Relaxed structures: Fm-3m Pt(110) on Pm-3m HoTl(110)

11 cells of Pt(110) on 6 of HoTl(110), with [3-3-2] along [1-12]; the film is strained by −1.0% and −1.0% in the plane and +1.8% along its normal. The learned potential PET-MAD placed the film on the substrate, for up to three pairs of terminations. DFT then relaxed up to 6 Å on each side of the interface, with the rest of the substrate held and the rest of the film rigid, and the same atoms of each slab alone.

The interface (Ho30Pt99Tl30), relaxed in r2SCAN+rVV10:
159
Lattice="7.4621 5.2765 0 -7.4621 10.553 0 0 0 38.4" pbc="T T F"
Tl 1.858 2.643 7.08
Tl -1.873 7.92 7.08
Tl 1.858 7.92 7.08
Tl 5.589 7.92 7.08
Tl -1.873 13.196 7.08
Tl 1.858 13.196 7.08
Ho -0.007 5.284 7.186
Ho 3.724 5.284 7.186
Ho 7.455 5.284 7.186
Ho -3.738 10.56 7.186
Ho -0.007 10.56 7.186
Ho 3.724 10.56 7.186
Ho -0.002 2.643 9.883
Ho 3.729 2.643 9.883
Tl -1.869 5.284 9.876
Tl 1.862 5.284 9.876
Tl 5.593 5.284 9.876
Ho -3.733 7.919 9.883
Ho -0.002 7.919 9.883
Ho 3.729 7.919 9.883
Tl -5.6 10.561 9.876
Tl -1.869 10.561 9.876
Tl 1.862 10.561 9.876
Ho -0.002 13.196 9.883
Ho 0 0 12.55
Tl -1.865 2.638 12.55
Tl 1.865 2.638 12.55
Ho -3.731 5.277 12.55
Ho 0 5.277 12.55
Ho 3.731 5.277 12.55
Tl -5.597 7.915 12.55
Tl -1.865 7.915 12.55
Tl 1.866 7.915 12.55
Ho -3.731 10.553 12.55
Ho 0 10.553 12.55
Tl -1.866 13.191 12.55
Ho -3.878 7.916 15.057
Ho 0.02 7.886 15.142
Ho 3.887 7.886 15.066
Tl -1.738 5.286 15.157
Tl 1.732 10.51 15.167
Tl 1.966 5.176 15.291
Tl 5.622 5.24 15.31
Tl -5.642 10.54 15.296
Tl -1.933 10.581 15.298
Ho 0.072 2.659 15.392
Ho -0.077 13.133 15.374
Ho -3.723 13.151 15.466
Tl 2.141 7.591 17.386
Tl -2.111 8.129 17.368
Ho 3.724 10.53 17.615
Tl 5.321 7.809 17.802
Tl -5.322 7.992 17.761
Tl 1.582 2.48 18.169
Tl -1.551 13.206 18.176
Ho -0.017 15.777 18.308
Ho 3.159 5.043 18.588
Ho -0.522 5.988 18.568
Ho 0.538 9.724 18.569
Ho -3.135 10.653 18.595
Pt -3.005 6.385 19.935
Pt 3.029 9.296 19.914
Pt 1.689 6.929 20.043
Pt -1.669 8.748 20.038
Pt -5.299 10.778 20.044
Pt -3.725 13.117 19.985
Pt -0.842 2.03 20.064
Pt 0.59 4.321 20.146
Pt 5.3 4.899 20.068
Pt 0.849 13.651 20.052
Pt -0.587 11.359 20.16
Pt -2 4.25 21.343
Pt 4.153 7.149 21.318
Pt -4.142 8.53 21.308
Pt 2.014 11.429 21.33
Pt -0.634 6.588 21.426
Pt 0.654 9.091 21.422
Pt 2.823 4.75 21.496
Pt -2.821 10.927 21.496
Pt 1.43 2.268 21.618
Pt -1.418 13.408 21.626
Pt 0.006 15.752 21.646
Pt -3.06 6.397 22.808
Pt 1.72 6.902 22.845
Pt -1.708 8.775 22.842
Pt 3.071 9.282 22.802
Pt -1.037 2.143 22.911
Pt 0.365 4.494 22.934
Pt -0.351 11.18 22.937
Pt 1.051 13.53 22.906
Pt 5.07 5.026 22.962
Pt -5.06 10.648 22.956
Pt -3.727 13.114 22.961
Pt -2.051 4.273 24.28
Pt 2.716 4.744 24.335
Pt -0.689 6.652 24.289
Pt 4.051 7.163 24.282
Pt -4.04 8.513 24.281
Pt 0.701 9.023 24.288
Pt -2.706 10.93 24.334
Pt 2.063 11.402 24.279
Pt 1.353 2.32 24.353
Pt -1.341 13.353 24.355
Pt 0.006 15.751 24.353
Pt -1.012 2.081 25.735
Pt 0.345 4.479 25.735
Pt 5.093 4.959 25.735
Pt -3.047 6.398 25.735
Pt 1.702 6.878 25.735
Pt -1.69 8.796 25.735
Pt 3.058 9.276 25.735
Pt -5.082 10.715 25.735
Pt -0.334 11.195 25.735
Pt -3.725 13.114 25.735
Pt 1.023 13.593 25.735
Pt 1.363 2.321 27.123
Pt -2.029 4.24 27.123
Pt 2.719 4.72 27.123
Pt -0.672 6.638 27.123
Pt 4.076 7.118 27.123
Pt -4.064 8.557 27.123
Pt 0.684 9.037 27.123
Pt -2.708 10.955 27.123
Pt 2.041 11.435 27.123
Pt -1.351 13.354 27.123
Pt 0.006 15.752 27.123
Pt -1.011 2.082 28.537
Pt 0.346 4.48 28.537
Pt 5.094 4.96 28.537
Pt -3.046 6.399 28.537
Pt 1.702 6.878 28.537
Pt -1.689 8.797 28.537
Pt 3.059 9.277 28.537
Pt -5.081 10.716 28.537
Pt -0.333 11.196 28.537
Pt -3.724 13.114 28.537
Pt 1.024 13.594 28.537
Pt 1.366 2.32 30.038
Pt -2.025 4.238 30.038
Pt 2.723 4.718 30.038
Pt -0.669 6.637 30.038
Pt 4.08 7.116 30.038
Pt -4.06 8.555 30.038
Pt 0.688 9.035 30.038
Pt -2.704 10.954 30.038
Pt 2.045 11.433 30.038
Pt -1.347 13.352 30.038
Pt 0.01 15.751 30.038
Pt -1.006 2.081 31.256
Pt 0.351 4.479 31.256
Pt 5.099 4.959 31.256
Pt -3.041 6.398 31.256
Pt 1.708 6.878 31.256
Pt -1.684 8.797 31.256
Pt 3.064 9.276 31.256
Pt -5.076 10.715 31.256
Pt -0.328 11.195 31.256
Pt -3.72 13.114 31.256
Pt 1.029 13.593 31.256

The strained slab of Fm-3m Pt(110) alone (Pt99), relaxed in r2SCAN+rVV10:
99
Lattice="7.4621 5.2765 0 -7.4621 10.553 0 0 0 25.6" pbc="T T F"
Pt -1.007 2.078 7.313
Pt 0.349 4.477 7.313
Pt 5.099 4.956 7.313
Pt -3.043 6.396 7.314
Pt 1.705 6.877 7.313
Pt -1.686 8.793 7.313
Pt 3.062 9.275 7.314
Pt -5.08 10.714 7.313
Pt -0.33 11.192 7.313
Pt -3.722 13.112 7.313
Pt 1.026 13.592 7.313
Pt 1.366 2.319 8.518
Pt -2.025 4.236 8.515
Pt 2.723 4.718 8.516
Pt -0.669 6.635 8.517
Pt 4.08 7.115 8.515
Pt -4.061 8.555 8.515
Pt 0.688 9.034 8.518
Pt -2.705 10.952 8.515
Pt 2.044 11.434 8.517
Pt -1.348 13.35 8.517
Pt 0.009 15.749 8.52
Pt -1.009 2.079 10.024
Pt 0.348 4.477 10.024
Pt 5.096 4.957 10.024
Pt -3.044 6.396 10.024
Pt 1.705 6.875 10.024
Pt -1.688 8.794 10.024
Pt 3.062 9.274 10.024
Pt -5.079 10.713 10.024
Pt -0.331 11.192 10.024
Pt -3.722 13.111 10.024
Pt 1.026 13.591 10.024
Pt 1.365 2.319 11.39
Pt -2.027 4.237 11.39
Pt 2.722 4.717 11.39
Pt -0.67 6.635 11.39
Pt 4.079 7.115 11.39
Pt -4.062 8.554 11.39
Pt 0.687 9.034 11.39
Pt -2.705 10.952 11.39
Pt 2.044 11.432 11.39
Pt -1.348 13.351 11.39
Pt 0.008 15.749 11.391
Pt -1.009 2.079 12.807
Pt 0.347 4.477 12.807
Pt 5.096 4.957 12.807
Pt -3.044 6.396 12.807
Pt 1.704 6.876 12.807
Pt -1.688 8.794 12.807
Pt 3.061 9.274 12.807
Pt -5.08 10.713 12.807
Pt -0.331 11.193 12.807
Pt -3.723 13.112 12.807
Pt 1.026 13.591 12.807
Pt 1.365 2.319 14.196
Pt -2.027 4.238 14.196
Pt 2.722 4.717 14.196
Pt -0.67 6.636 14.196
Pt 4.079 7.116 14.196
Pt -4.062 8.555 14.196
Pt 0.687 9.035 14.196
Pt -2.705 10.953 14.196
Pt 2.044 11.433 14.196
Pt -1.348 13.352 14.196
Pt 0.009 15.75 14.196
Pt -1.008 2.08 15.61
Pt 0.348 4.478 15.61
Pt 5.097 4.958 15.61
Pt -3.044 6.397 15.61
Pt 1.705 6.876 15.61
Pt -1.687 8.795 15.61
Pt 3.062 9.275 15.61
Pt -5.079 10.714 15.61
Pt -0.33 11.194 15.61
Pt -3.722 13.112 15.61
Pt 1.027 13.592 15.61
Pt 1.369 2.317 17.111
Pt -2.023 4.236 17.111
Pt 2.726 4.716 17.111
Pt -0.666 6.635 17.111
Pt 4.083 7.114 17.111
Pt -4.058 8.553 17.111
Pt 0.691 9.033 17.111
Pt -2.701 10.952 17.111
Pt 2.048 11.431 17.111
Pt -1.344 13.35 17.111
Pt 0.012 15.749 17.111
Pt -1.003 2.079 18.328
Pt 0.353 4.477 18.328
Pt 5.102 4.957 18.328
Pt -3.038 6.396 18.328
Pt 1.71 6.876 18.328
Pt -1.682 8.794 18.328
Pt 3.067 9.274 18.328
Pt -5.074 10.713 18.328
Pt -0.325 11.193 18.328
Pt -3.717 13.112 18.328
Pt 1.032 13.591 18.328
